Relaxed structures from a DFT study of an adlayer of atomic I on Co/Si-terminated CoSi2(110)

They can include metastable forms and reference structures, such as a clean host or a free molecule. Learned potentials proposed many of the starting structures, and made any amorphous part.

A slab (Co30I4Si60), relaxed in rev-vdW-DF2 with the first 54 atoms held:
94
Lattice="11.3475 0 0 -3.7825 10.6985 0 0 0 22.5" pbc="T T F"
Co 0 0 6
Si 6.935 0.446 6
Si 9.456 1.337 6
Co 5.043 1.783 6
Si 0.63 2.229 6
Si 3.152 3.12 6
Co -1.261 3.566 6
Si 5.674 4.012 6
Si 8.195 4.904 6
Co 3.783 5.349 6
Si -0.63 5.795 6
Si 1.891 6.687 6
Co -2.522 7.132 6
Si 4.413 7.578 6
Si 6.935 8.47 6
Co 2.522 8.915 6
Si -1.891 9.361 6
Si 0.63 10.253 6
Si 1.261 0.446 7.891
Co 8.195 0.892 7.891
Si 3.783 1.337 7.891
Si 6.304 2.229 7.891
Co 1.891 2.675 7.891
Si 8.826 3.12 7.891
Si 0 4.012 7.891
Co 6.935 4.458 7.891
Si 2.522 4.904 7.891
Si 5.043 5.795 7.891
Co 0.63 6.241 7.891
Si 7.565 6.687 7.891
Si -1.261 7.578 7.891
Co 5.674 8.024 7.891
Si 1.261 8.47 7.891
Si 3.782 9.361 7.891
Co -0.63 9.807 7.891
Si 6.304 10.253 7.891
Co 0 0 9.783
Si 6.935 0.446 9.783
Si 9.456 1.337 9.783
Co 5.043 1.783 9.783
Si 0.63 2.229 9.783
Si 3.152 3.12 9.783
Co -1.261 3.566 9.783
Si 5.674 4.012 9.783
Si 8.195 4.904 9.783
Co 3.783 5.349 9.783
Si -0.63 5.795 9.783
Si 1.891 6.687 9.783
Co -2.522 7.132 9.783
Si 4.413 7.578 9.783
Si 6.935 8.47 9.783
Co 2.522 8.915 9.783
Si -1.891 9.361 9.783
Si 0.63 10.253 9.783
Co 1.897 2.651 11.645
Co 6.937 4.462 11.601
Si 1.247 0.441 11.683
Co 8.174 0.894 11.723
Si 3.807 1.376 11.697
Si 6.279 2.234 11.703
Si 8.835 3.123 11.669
Si -0.016 4.002 11.662
Si 2.538 4.872 11.655
Si 5.037 5.798 11.667
Co 0.624 6.239 11.721
Si 7.565 6.684 11.672
Si -1.293 7.54 11.683
Co 5.686 8.037 11.726
Si 1.262 8.459 11.652
Si 3.765 9.335 11.663
Si 6.316 10.296 11.669
Co -0.637 9.796 11.755
Si 0.702 10.376 13.446
Si 6.923 0.365 13.528
Si 9.524 1.351 13.497
Si 0.614 2.33 13.505
Si 3.133 3.133 13.533
Si 5.707 4.09 13.487
Si 8.163 4.807 13.525
Co 3.794 5.321 13.535
Si -0.732 5.771 13.485
Si 1.961 6.627 13.512
Si 4.326 7.548 13.497
Si 6.936 8.594 13.517
Co 2.474 8.919 13.541
Si -1.956 9.253 13.499
Co 0.031 0.066 13.593
Co 5.06 1.857 13.64
Co 10.073 3.567 13.553
Co 8.751 7.076 13.588
I 1.547 0.07 15.747
I 1.253 8.065 15.723
I 6.515 1.691 15.837
I 7.296 7.096 15.775

A slab (Co30I4Si60), relaxed in rev-vdW-DF2 with the first 54 atoms held:
94
Lattice="11.3475 0 0 -3.7825 10.6985 0 0 0 22.5" pbc="T T F"
Co 0 0 6
Si 6.935 0.446 6
Si 9.456 1.337 6
Co 5.043 1.783 6
Si 0.63 2.229 6
Si 3.152 3.12 6
Co -1.261 3.566 6
Si 5.674 4.012 6
Si 8.195 4.904 6
Co 3.783 5.349 6
Si -0.63 5.795 6
Si 1.891 6.687 6
Co -2.522 7.132 6
Si 4.413 7.578 6
Si 6.935 8.47 6
Co 2.522 8.915 6
Si -1.891 9.361 6
Si 0.63 10.253 6
Si 1.261 0.446 7.891
Co 8.195 0.892 7.891
Si 3.783 1.337 7.891
Si 6.304 2.229 7.891
Co 1.891 2.675 7.891
Si 8.826 3.12 7.891
Si 0 4.012 7.891
Co 6.935 4.458 7.891
Si 2.522 4.904 7.891
Si 5.043 5.795 7.891
Co 0.63 6.241 7.891
Si 7.565 6.687 7.891
Si -1.261 7.578 7.891
Co 5.674 8.024 7.891
Si 1.261 8.47 7.891
Si 3.782 9.361 7.891
Co -0.63 9.807 7.891
Si 6.304 10.253 7.891
Co 0 0 9.783
Si 6.935 0.446 9.783
Si 9.456 1.337 9.783
Co 5.043 1.783 9.783
Si 0.63 2.229 9.783
Si 3.152 3.12 9.783
Co -1.261 3.566 9.783
Si 5.674 4.012 9.783
Si 8.195 4.904 9.783
Co 3.783 5.349 9.783
Si -0.63 5.795 9.783
Si 1.891 6.687 9.783
Co -2.522 7.132 9.783
Si 4.413 7.578 9.783
Si 6.935 8.47 9.783
Co 2.522 8.915 9.783
Si -1.891 9.361 9.783
Si 0.63 10.253 9.783
Co 8.194 0.872 11.64
Co 0.631 6.26 11.642
Si 1.206 0.473 11.68
Si 3.79 1.351 11.669
Si 6.292 2.186 11.679
Co 1.9 2.684 11.727
Si 8.835 3.122 11.656
Si -0.008 4.01 11.656
Co 6.926 4.449 11.726
Si 2.533 4.947 11.679
Si 5.036 5.782 11.669
Si 7.619 6.66 11.68
Si -1.263 7.578 11.671
Co 5.709 8.01 11.733
Si 1.271 8.461 11.661
Si 3.772 9.37 11.66
Co -0.666 9.822 11.734
Si 6.307 10.254 11.672
Si 4.309 7.59 13.42
Si 0.733 10.24 13.421
Si 9.393 1.415 13.503
Si 0.544 2.2 13.489
Si 3.184 3.207 13.496
Co -1.261 3.566 13.544
Si 5.643 3.925 13.497
Si 8.283 4.933 13.489
Si -0.57 5.716 13.502
Si 7.041 8.402 13.505
Co 2.522 8.916 13.536
Si -1.999 9.428 13.504
Co 11.258 0.017 13.588
Si 6.944 0.451 13.553
Co 5.027 1.751 13.583
Co 3.799 5.382 13.583
Si 1.883 6.682 13.553
Co -2.432 7.118 13.586
I 3.497 1.681 15.739
I 5.328 5.452 15.738
I -1.273 8.04 15.752
I 6.316 9.788 15.751

A slab (Co30I5Si60), relaxed in rev-vdW-DF2 with the first 54 atoms held:
95
Lattice="11.3475 0 0 -3.7825 10.6985 0 0 0 22.5" pbc="T T F"
Co 0 0 6
Si 6.935 0.446 6
Si 9.456 1.337 6
Co 5.043 1.783 6
Si 0.63 2.229 6
Si 3.152 3.12 6
Co -1.261 3.566 6
Si 5.674 4.012 6
Si 8.195 4.904 6
Co 3.783 5.349 6
Si -0.63 5.795 6
Si 1.891 6.687 6
Co -2.522 7.132 6
Si 4.413 7.578 6
Si 6.935 8.47 6
Co 2.522 8.915 6
Si -1.891 9.361 6
Si 0.63 10.253 6
Si 1.261 0.446 7.891
Co 8.195 0.892 7.891
Si 3.783 1.337 7.891
Si 6.304 2.229 7.891
Co 1.891 2.675 7.891
Si 8.826 3.12 7.891
Si 0 4.012 7.891
Co 6.935 4.458 7.891
Si 2.522 4.904 7.891
Si 5.043 5.795 7.891
Co 0.63 6.241 7.891
Si 7.565 6.687 7.891
Si -1.261 7.578 7.891
Co 5.674 8.024 7.891
Si 1.261 8.47 7.891
Si 3.782 9.361 7.891
Co -0.63 9.807 7.891
Si 6.304 10.253 7.891
Co 0 0 9.783
Si 6.935 0.446 9.783
Si 9.456 1.337 9.783
Co 5.043 1.783 9.783
Si 0.63 2.229 9.783
Si 3.152 3.12 9.783
Co -1.261 3.566 9.783
Si 5.674 4.012 9.783
Si 8.195 4.904 9.783
Co 3.783 5.349 9.783
Si -0.63 5.795 9.783
Si 1.891 6.687 9.783
Co -2.522 7.132 9.783
Si 4.413 7.578 9.783
Si 6.935 8.47 9.783
Co 2.522 8.915 9.783
Si -1.891 9.361 9.783
Si 0.63 10.253 9.783
Si -1.301 7.59 11.649
Co 5.672 8.013 11.642
Si 1.244 0.432 11.661
Co 8.194 0.884 11.72
Si 3.809 1.377 11.679
Si 6.309 2.218 11.656
Co 1.89 2.679 11.721
Si 8.876 3.094 11.678
Si -0.016 4.037 11.662
Co 6.966 4.448 11.715
Si 2.539 4.904 11.656
Si 5.034 5.809 11.655
Co 0.604 6.258 11.726
Si 7.561 6.69 11.655
Si 1.276 8.489 11.678
Si 3.77 9.322 11.677
Co -0.624 9.825 11.747
Si 6.322 10.259 11.672
Si 0.57 2.178 13.431
Si 5.603 4.046 13.442
Si 1.996 6.674 13.422
Si -1.978 9.257 13.44
Si 6.926 0.355 13.506
Si 9.506 1.353 13.515
Si 3.231 3.157 13.502
Si 8.283 4.848 13.492
Co 3.8 5.369 13.538
Si -0.742 5.855 13.493
Si 4.426 7.595 13.548
Si 6.871 8.529 13.507
Si 0.69 10.347 13.497
Co 5.1 1.822 13.566
Co -1.197 3.55 13.605
Co 8.738 7.132 13.557
Co 2.519 8.885 13.591
Co -3.772 10.668 13.583
I 1.3 0.827 15.713
I 6.569 1.922 15.748
I 7.565 6.325 15.742
I 0.985 8.842 15.748
I -0.103 4.564 15.757

A slab (Co30I5Si60), relaxed in rev-vdW-DF2 with the first 54 atoms held:
95
Lattice="11.3475 0 0 -3.7825 10.6985 0 0 0 22.5" pbc="T T F"
Co 0 0 6
Si 6.935 0.446 6
Si 9.456 1.337 6
Co 5.043 1.783 6
Si 0.63 2.229 6
Si 3.152 3.12 6
Co -1.261 3.566 6
Si 5.674 4.012 6
Si 8.195 4.904 6
Co 3.783 5.349 6
Si -0.63 5.795 6
Si 1.891 6.687 6
Co -2.522 7.132 6
Si 4.413 7.578 6
Si 6.935 8.47 6
Co 2.522 8.915 6
Si -1.891 9.361 6
Si 0.63 10.253 6
Si 1.261 0.446 7.891
Co 8.195 0.892 7.891
Si 3.783 1.337 7.891
Si 6.304 2.229 7.891
Co 1.891 2.675 7.891
Si 8.826 3.12 7.891
Si 0 4.012 7.891
Co 6.935 4.458 7.891
Si 2.522 4.904 7.891
Si 5.043 5.795 7.891
Co 0.63 6.241 7.891
Si 7.565 6.687 7.891
Si -1.261 7.578 7.891
Co 5.674 8.024 7.891
Si 1.261 8.47 7.891
Si 3.782 9.361 7.891
Co -0.63 9.807 7.891
Si 6.304 10.253 7.891
Co 0 0 9.783
Si 6.935 0.446 9.783
Si 9.456 1.337 9.783
Co 5.043 1.783 9.783
Si 0.63 2.229 9.783
Si 3.152 3.12 9.783
Co -1.261 3.566 9.783
Si 5.674 4.012 9.783
Si 8.195 4.904 9.783
Co 3.783 5.349 9.783
Si -0.63 5.795 9.783
Si 1.891 6.687 9.783
Co -2.522 7.132 9.783
Si 4.413 7.578 9.783
Si 6.935 8.47 9.783
Co 2.522 8.915 9.783
Si -1.891 9.361 9.783
Si 0.63 10.253 9.783
Si 1.221 0.457 11.649
Co 8.194 0.88 11.645
Si 3.797 1.356 11.677
Si 6.291 2.19 11.676
Co 1.897 2.693 11.747
Si 8.843 3.128 11.671
Si -0.017 3.998 11.661
Co 6.933 4.449 11.722
Si 2.548 4.944 11.679
Si 5.049 5.784 11.657
Co 0.628 6.244 11.72
Si 7.615 6.66 11.678
Si -1.277 7.603 11.662
Co 5.705 8.014 11.714
Si 1.277 8.469 11.656
Si 3.773 9.374 11.654
Co -0.657 9.824 11.726
Si 6.3 10.255 11.654
Si 0.543 2.124 13.439
Si -0.69 5.744 13.432
Si 4.341 7.612 13.44
Si 0.735 10.239 13.423
Si 6.942 0.462 13.547
Si 9.395 1.399 13.508
Si 3.211 3.215 13.496
Si 5.664 3.921 13.506
Si 8.246 4.92 13.515
Si 1.969 6.723 13.503
Si 7.023 8.414 13.49
Co 2.538 8.934 13.537
Si -2.002 9.421 13.494
Co 5.039 1.753 13.59
Co 10.096 3.536 13.582
Co 3.837 5.389 13.567
Co -2.458 7.117 13.607
Co 7.477 10.697 13.556
I 3.504 1.711 15.747
I 0.039 4.388 15.713
I 5.307 5.487 15.748
I 6.294 9.903 15.739
I -1.366 8.133 15.76

A slab (Co30I5Si60), relaxed in rev-vdW-DF2 with the first 54 atoms held:
95
Lattice="11.3475 0 0 -3.7825 10.6985 0 0 0 22.5" pbc="T T F"
Co 0 0 6
Si 6.935 0.446 6
Si 9.456 1.337 6
Co 5.043 1.783 6
Si 0.63 2.229 6
Si 3.152 3.12 6
Co -1.261 3.566 6
Si 5.674 4.012 6
Si 8.195 4.904 6
Co 3.783 5.349 6
Si -0.63 5.795 6
Si 1.891 6.687 6
Co -2.522 7.132 6
Si 4.413 7.578 6
Si 6.935 8.47 6
Co 2.522 8.915 6
Si -1.891 9.361 6
Si 0.63 10.253 6
Si 1.261 0.446 7.891
Co 8.195 0.892 7.891
Si 3.783 1.337 7.891
Si 6.304 2.229 7.891
Co 1.891 2.675 7.891
Si 8.826 3.12 7.891
Si 0 4.012 7.891
Co 6.935 4.458 7.891
Si 2.522 4.904 7.891
Si 5.043 5.795 7.891
Co 0.63 6.241 7.891
Si 7.565 6.687 7.891
Si -1.261 7.578 7.891
Co 5.674 8.024 7.891
Si 1.261 8.47 7.891
Si 3.782 9.361 7.891
Co -0.63 9.807 7.891
Si 6.304 10.253 7.891
Co 0 0 9.783
Si 6.935 0.446 9.783
Si 9.456 1.337 9.783
Co 5.043 1.783 9.783
Si 0.63 2.229 9.783
Si 3.152 3.12 9.783
Co -1.261 3.566 9.783
Si 5.674 4.012 9.783
Si 8.195 4.904 9.783
Co 3.783 5.349 9.783
Si -0.63 5.795 9.783
Si 1.891 6.687 9.783
Co -2.522 7.132 9.783
Si 4.413 7.578 9.783
Si 6.935 8.47 9.783
Co 2.522 8.915 9.783
Si -1.891 9.361 9.783
Si 0.63 10.253 9.783
Co 6.939 4.456 11.61
Si 1.258 0.412 11.666
Co 8.182 0.9 11.72
Si 3.815 1.369 11.688
Si 6.287 2.228 11.695
Co 1.889 2.659 11.718
Si 8.847 3.125 11.685
Si -0.027 4.008 11.666
Si 2.544 4.886 11.657
Si 5.043 5.804 11.655
Co 0.624 6.232 11.742
Si 7.557 6.681 11.653
Si -1.296 7.558 11.653
Co 5.682 8.037 11.709
Si 1.275 8.458 11.66
Si 3.766 9.343 11.661
Co -0.629 9.795 11.749
Si 6.315 10.296 11.667
Si 0.542 2.235 13.431
Si -0.782 5.828 13.436
Si 0.71 10.37 13.439
Si 6.943 0.367 13.536
Si 9.495 1.336 13.524
Si 3.234 3.156 13.485
Si 5.694 4.087 13.481
Si 8.157 4.819 13.527
Co 3.815 5.351 13.525
Si 1.981 6.651 13.508
Si 4.345 7.572 13.503
Si 6.925 8.581 13.502
Co 2.488 8.932 13.548
Si -1.962 9.251 13.487
Co 0.023 0.054 13.606
Co 5.09 1.844 13.635
Co 10.064 3.598 13.591
Co 8.735 7.086 13.558
I 0.252 3.727 15.72
I 1.288 8.049 15.736
I -2.234 10.656 15.744
I 6.525 1.721 15.842
I 7.325 7.009 15.752

A slab (Co30I6Si60), relaxed in rev-vdW-DF2 with the first 54 atoms held:
96
Lattice="11.3475 0 0 -3.7825 10.6985 0 0 0 22.5" pbc="T T F"
Co 0 0 6
Si 6.935 0.446 6
Si 9.456 1.337 6
Co 5.043 1.783 6
Si 0.63 2.229 6
Si 3.152 3.12 6
Co -1.261 3.566 6
Si 5.674 4.012 6
Si 8.195 4.904 6
Co 3.783 5.349 6
Si -0.63 5.795 6
Si 1.891 6.687 6
Co -2.522 7.132 6
Si 4.413 7.578 6
Si 6.935 8.47 6
Co 2.522 8.915 6
Si -1.891 9.361 6
Si 0.63 10.253 6
Si 1.261 0.446 7.891
Co 8.195 0.892 7.891
Si 3.783 1.337 7.891
Si 6.304 2.229 7.891
Co 1.891 2.675 7.891
Si 8.826 3.12 7.891
Si 0 4.012 7.891
Co 6.935 4.458 7.891
Si 2.522 4.904 7.891
Si 5.043 5.795 7.891
Co 0.63 6.241 7.891
Si 7.565 6.687 7.891
Si -1.261 7.578 7.891
Co 5.674 8.024 7.891
Si 1.261 8.47 7.891
Si 3.782 9.361 7.891
Co -0.63 9.807 7.891
Si 6.304 10.253 7.891
Co 0 0 9.783
Si 6.935 0.446 9.783
Si 9.456 1.337 9.783
Co 5.043 1.783 9.783
Si 0.63 2.229 9.783
Si 3.152 3.12 9.783
Co -1.261 3.566 9.783
Si 5.674 4.012 9.783
Si 8.195 4.904 9.783
Co 3.783 5.349 9.783
Si -0.63 5.795 9.783
Si 1.891 6.687 9.783
Co -2.522 7.132 9.783
Si 4.413 7.578 9.783
Si 6.935 8.47 9.783
Co 2.522 8.915 9.783
Si -1.891 9.361 9.783
Si 0.63 10.253 9.783
Si 1.254 0.453 11.637
Si 6.297 2.236 11.637
Si -0.007 4.019 11.637
Si 5.036 5.802 11.637
Si -1.268 7.585 11.637
Si 3.775 9.368 11.637
Co 8.201 0.895 11.713
Si 3.821 1.346 11.692
Co 1.897 2.679 11.713
Si 8.865 3.129 11.693
Co 6.94 4.461 11.712
Si 2.561 4.912 11.693
Co 0.636 6.244 11.713
Si 7.604 6.695 11.693
Co 5.679 8.028 11.713
Si 1.3 8.478 11.693
Co -0.625 9.81 11.712
Si 6.343 10.261 11.693
Si 6.877 0.399 13.427
Si 0.573 2.183 13.427
Si 5.616 3.966 13.427
Si -0.688 5.749 13.427
Si 4.355 7.532 13.427
Si -1.949 9.315 13.427
Si 9.518 1.35 13.499
Si 3.214 3.133 13.499
Si 8.257 4.917 13.499
Si 1.953 6.7 13.499
Si 6.996 8.483 13.499
Si 0.692 10.266 13.499
Co 5.097 1.754 13.58
Co -1.207 3.537 13.58
Co 3.837 5.32 13.58
Co -2.468 7.103 13.581
Co 2.575 8.886 13.58
Co -3.728 10.669 13.581
I 1.185 0.978 15.733
I 6.226 2.762 15.734
I -0.079 4.546 15.735
I 4.965 6.329 15.734
I -1.339 8.111 15.734
I 3.705 9.894 15.734

A slab (Co30I6Si60), relaxed in rev-vdW-DF2 with the first 54 atoms held:
96
Lattice="11.3475 0 0 -3.7825 10.6985 0 0 0 22.5" pbc="T T F"
Co 0 0 6
Si 6.935 0.446 6
Si 9.456 1.337 6
Co 5.043 1.783 6
Si 0.63 2.229 6
Si 3.152 3.12 6
Co -1.261 3.566 6
Si 5.674 4.012 6
Si 8.195 4.904 6
Co 3.783 5.349 6
Si -0.63 5.795 6
Si 1.891 6.687 6
Co -2.522 7.132 6
Si 4.413 7.578 6
Si 6.935 8.47 6
Co 2.522 8.915 6
Si -1.891 9.361 6
Si 0.63 10.253 6
Si 1.261 0.446 7.891
Co 8.195 0.892 7.891
Si 3.783 1.337 7.891
Si 6.304 2.229 7.891
Co 1.891 2.675 7.891
Si 8.826 3.12 7.891
Si 0 4.012 7.891
Co 6.935 4.458 7.891
Si 2.522 4.904 7.891
Si 5.043 5.795 7.891
Co 0.63 6.241 7.891
Si 7.565 6.687 7.891
Si -1.261 7.578 7.891
Co 5.674 8.024 7.891
Si 1.261 8.47 7.891
Si 3.782 9.361 7.891
Co -0.63 9.807 7.891
Si 6.304 10.253 7.891
Co 0 0 9.783
Si 6.935 0.446 9.783
Si 9.456 1.337 9.783
Co 5.043 1.783 9.783
Si 0.63 2.229 9.783
Si 3.152 3.12 9.783
Co -1.261 3.566 9.783
Si 5.674 4.012 9.783
Si 8.195 4.904 9.783
Co 3.783 5.349 9.783
Si -0.63 5.795 9.783
Si 1.891 6.687 9.783
Co -2.522 7.132 9.783
Si 4.413 7.578 9.783
Si 6.935 8.47 9.783
Co 2.522 8.915 9.783
Si -1.891 9.361 9.783
Si 0.63 10.253 9.783
Si -1.285 7.588 11.642
Si 1.242 0.436 11.662
Co 8.193 0.881 11.707
Si 3.807 1.369 11.661
Si 6.31 2.215 11.652
Co 1.888 2.686 11.727
Si 8.859 3.095 11.671
Si -0.026 4.035 11.668
Co 6.94 4.461 11.713
Si 2.562 4.904 11.687
Si 5 5.806 11.695
Co 0.627 6.246 11.731
Si 7.564 6.693 11.656
Co 5.67 8.001 11.652
Si 1.275 8.491 11.671
Si 3.772 9.328 11.664
Co -0.623 9.829 11.735
Si 6.323 10.255 11.672
Si 0.55 2.182 13.43
Si 5.606 4.033 13.432
Si 1.998 6.688 13.418
Si -1.969 9.263 13.434
Si 6.925 0.362 13.506
Si 9.491 1.342 13.516
Si 3.223 3.111 13.493
Si 8.272 4.859 13.486
Si -0.734 5.846 13.497
Co 8.766 7.137 13.534
Si 6.887 8.527 13.516
Si 0.696 10.341 13.492
Co 5.087 1.828 13.56
Co -1.232 3.542 13.595
Si 4.433 7.634 13.551
Co 2.528 8.88 13.584
Co -3.771 10.667 13.586
Co 3.79 5.353 13.688
I 1.307 0.856 15.704
I 6.501 1.983 15.733
I -0.149 4.564 15.747
I 7.54 6.354 15.693
I 1.035 8.788 15.729
I 3.75 5.305 16.248

A slab (Co30I6Si60), relaxed in rev-vdW-DF2 with the first 54 atoms held:
96
Lattice="11.3475 0 0 -3.7825 10.6985 0 0 0 22.5" pbc="T T F"
Co 0 0 6
Si 6.935 0.446 6
Si 9.456 1.337 6
Co 5.043 1.783 6
Si 0.63 2.229 6
Si 3.152 3.12 6
Co -1.261 3.566 6
Si 5.674 4.012 6
Si 8.195 4.904 6
Co 3.783 5.349 6
Si -0.63 5.795 6
Si 1.891 6.687 6
Co -2.522 7.132 6
Si 4.413 7.578 6
Si 6.935 8.47 6
Co 2.522 8.915 6
Si -1.891 9.361 6
Si 0.63 10.253 6
Si 1.261 0.446 7.891
Co 8.195 0.892 7.891
Si 3.783 1.337 7.891
Si 6.304 2.229 7.891
Co 1.891 2.675 7.891
Si 8.826 3.12 7.891
Si 0 4.012 7.891
Co 6.935 4.458 7.891
Si 2.522 4.904 7.891
Si 5.043 5.795 7.891
Co 0.63 6.241 7.891
Si 7.565 6.687 7.891
Si -1.261 7.578 7.891
Co 5.674 8.024 7.891
Si 1.261 8.47 7.891
Si 3.782 9.361 7.891
Co -0.63 9.807 7.891
Si 6.304 10.253 7.891
Co 0 0 9.783
Si 6.935 0.446 9.783
Si 9.456 1.337 9.783
Co 5.043 1.783 9.783
Si 0.63 2.229 9.783
Si 3.152 3.12 9.783
Co -1.261 3.566 9.783
Si 5.674 4.012 9.783
Si 8.195 4.904 9.783
Co 3.783 5.349 9.783
Si -0.63 5.795 9.783
Si 1.891 6.687 9.783
Co -2.522 7.132 9.783
Si 4.413 7.578 9.783
Si 6.935 8.47 9.783
Co 2.522 8.915 9.783
Si -1.891 9.361 9.783
Si 0.63 10.253 9.783
Si -0.025 4.023 11.643
Co 6.931 4.435 11.65
Si 1.235 0.469 11.667
Co 8.202 0.896 11.713
Si 3.823 1.337 11.687
Si 6.261 2.24 11.695
Co 1.887 2.68 11.732
Si 8.825 3.127 11.656
Si 2.536 4.925 11.671
Si 5.033 5.762 11.664
Co 0.637 6.262 11.735
Si 7.584 6.689 11.674
Si -1.28 7.568 11.662
Co 5.672 8.013 11.706
Si 1.285 8.501 11.66
Si 3.788 9.347 11.651
Co -0.634 9.818 11.727
Si 6.337 10.227 11.671
Si 6.867 0.466 13.432
Si 3.261 3.122 13.417
Si -0.707 5.698 13.434
Si -1.972 9.314 13.43
Si 9.532 1.292 13.487
Si 0.526 2.28 13.495
Co 10.025 3.572 13.535
Si 8.143 4.96 13.518
Si 1.957 6.774 13.492
Si 4.404 7.496 13.505
Si 6.968 8.473 13.516
Si 0.702 10.244 13.492
Si 5.697 4.069 13.552
Co 3.79 5.315 13.583
Co -2.51 7.101 13.586
Co 2.565 8.959 13.559
Co -3.753 10.674 13.594
Co 5.051 1.787 13.686
I 1.113 1 15.745
I 8.807 2.783 15.696
I 2.297 5.222 15.729
I -1.218 7.988 15.706
I 3.977 9.115 15.733
I 5.013 1.737 16.247

A slab (Co30I7Si60), relaxed in rev-vdW-DF2 with the first 54 atoms held:
97
Lattice="11.3475 0 0 -3.7825 10.6985 0 0 0 22.5" pbc="T T F"
Co 0 0 6
Si 6.935 0.446 6
Si 9.456 1.337 6
Co 5.043 1.783 6
Si 0.63 2.229 6
Si 3.152 3.12 6
Co -1.261 3.566 6
Si 5.674 4.012 6
Si 8.195 4.904 6
Co 3.783 5.349 6
Si -0.63 5.795 6
Si 1.891 6.687 6
Co -2.522 7.132 6
Si 4.413 7.578 6
Si 6.935 8.47 6
Co 2.522 8.915 6
Si -1.891 9.361 6
Si 0.63 10.253 6
Si 1.261 0.446 7.891
Co 8.195 0.892 7.891
Si 3.783 1.337 7.891
Si 6.304 2.229 7.891
Co 1.891 2.675 7.891
Si 8.826 3.12 7.891
Si 0 4.012 7.891
Co 6.935 4.458 7.891
Si 2.522 4.904 7.891
Si 5.043 5.795 7.891
Co 0.63 6.241 7.891
Si 7.565 6.687 7.891
Si -1.261 7.578 7.891
Co 5.674 8.024 7.891
Si 1.261 8.47 7.891
Si 3.782 9.361 7.891
Co -0.63 9.807 7.891
Si 6.304 10.253 7.891
Co 0 0 9.783
Si 6.935 0.446 9.783
Si 9.456 1.337 9.783
Co 5.043 1.783 9.783
Si 0.63 2.229 9.783
Si 3.152 3.12 9.783
Co -1.261 3.566 9.783
Si 5.674 4.012 9.783
Si 8.195 4.904 9.783
Co 3.783 5.349 9.783
Si -0.63 5.795 9.783
Si 1.891 6.687 9.783
Co -2.522 7.132 9.783
Si 4.413 7.578 9.783
Si 6.935 8.47 9.783
Co 2.522 8.915 9.783
Si -1.891 9.361 9.783
Si 0.63 10.253 9.783
Si 6.318 2.228 11.625
Si 2.532 4.888 11.643
Si 5.034 5.795 11.635
Si 6.288 10.246 11.62
Si 1.233 0.416 11.665
Si 3.834 1.368 11.696
Co 1.898 2.646 11.723
Si 8.855 3.154 11.664
Si -0.001 3.99 11.664
Co 6.955 4.476 11.703
Co 0.62 6.239 11.701
Si 7.616 6.695 11.692
Si -1.287 7.601 11.672
Co 5.677 8.015 11.726
Si 1.263 8.462 11.675
Si 3.743 9.36 11.656
Co -0.622 9.823 11.738
Co 8.179 0.889 11.753
Si 5.627 4.074 13.449
Si -0.716 5.83 13.427
Si 4.277 7.596 13.404
Co 11.228 0.003 13.503
Si 9.496 1.474 13.456
Si 0.57 2.156 13.474
Si 3.252 3.157 13.453
Si 8.26 4.918 13.514
Co 3.773 5.373 13.505
Si 1.932 6.635 13.523
Si 6.994 8.457 13.501
Si -1.982 9.387 13.492
Si 0.699 10.375 13.476
Si 6.909 0.341 13.56
Co 5.174 1.899 13.567
Co -1.242 3.63 13.59
Co -2.509 7.168 13.648
Co 2.468 8.909 13.587
I 0.276 3.601 15.725
I 5.24 5.637 15.667
I 6.268 9.91 15.711
I -0.897 10.617 15.712
I 6.554 1.771 15.803
I 1.643 7.852 15.848
I -2.376 6.872 16.2

A slab (Co30I7Si60), relaxed in rev-vdW-DF2 with the first 54 atoms held:
97
Lattice="11.3475 0 0 -3.7825 10.6985 0 0 0 22.5" pbc="T T F"
Co 0 0 6
Si 6.935 0.446 6
Si 9.456 1.337 6
Co 5.043 1.783 6
Si 0.63 2.229 6
Si 3.152 3.12 6
Co -1.261 3.566 6
Si 5.674 4.012 6
Si 8.195 4.904 6
Co 3.783 5.349 6
Si -0.63 5.795 6
Si 1.891 6.687 6
Co -2.522 7.132 6
Si 4.413 7.578 6
Si 6.935 8.47 6
Co 2.522 8.915 6
Si -1.891 9.361 6
Si 0.63 10.253 6
Si 1.261 0.446 7.891
Co 8.195 0.892 7.891
Si 3.783 1.337 7.891
Si 6.304 2.229 7.891
Co 1.891 2.675 7.891
Si 8.826 3.12 7.891
Si 0 4.012 7.891
Co 6.935 4.458 7.891
Si 2.522 4.904 7.891
Si 5.043 5.795 7.891
Co 0.63 6.241 7.891
Si 7.565 6.687 7.891
Si -1.261 7.578 7.891
Co 5.674 8.024 7.891
Si 1.261 8.47 7.891
Si 3.782 9.361 7.891
Co -0.63 9.807 7.891
Si 6.304 10.253 7.891
Co 0 0 9.783
Si 6.935 0.446 9.783
Si 9.456 1.337 9.783
Co 5.043 1.783 9.783
Si 0.63 2.229 9.783
Si 3.152 3.12 9.783
Co -1.261 3.566 9.783
Si 5.674 4.012 9.783
Si 8.195 4.904 9.783
Co 3.783 5.349 9.783
Si -0.63 5.795 9.783
Si 1.891 6.687 9.783
Co -2.522 7.132 9.783
Si 4.413 7.578 9.783
Si 6.935 8.47 9.783
Co 2.522 8.915 9.783
Si -1.891 9.361 9.783
Si 0.63 10.253 9.783
Si 6.317 2.21 11.642
Si 7.583 6.664 11.65
Si 1.248 8.489 11.642
Si 1.228 0.425 11.695
Co 8.215 0.869 11.739
Si 3.81 1.364 11.651
Co 1.883 2.674 11.722
Si 8.861 3.102 11.654
Si -0.018 4.035 11.65
Co 6.95 4.457 11.713
Si 2.553 4.902 11.671
Si 5.012 5.797 11.671
Co 0.615 6.241 11.713
Si -1.296 7.597 11.654
Co 5.681 8.024 11.722
Si 3.755 9.334 11.651
Co -0.65 9.83 11.739
Si 6.337 10.273 11.695
Si 0.561 2.203 13.42
Si 5.608 4.035 13.423
Si 1.957 6.663 13.423
Si 7.004 8.495 13.42
Si 6.89 0.35 13.486
Si 9.486 1.421 13.504
Co 5.094 1.832 13.546
Si 3.236 3.113 13.462
Si 8.285 4.851 13.485
Si -0.721 5.848 13.485
Si 4.329 7.585 13.462
Co 2.471 8.867 13.546
Si -1.921 9.278 13.504
Si 0.675 10.348 13.486
Co -1.21 3.559 13.581
Co 8.775 7.14 13.581
Co 0 0 13.724
Co 3.782 5.349 13.684
I 1.569 1.067 15.651
I 6.488 1.913 15.744
I -0.091 4.573 15.722
I 7.656 6.126 15.722
I 1.077 8.786 15.744
I 5.996 9.632 15.651
I 3.783 5.347 16.251
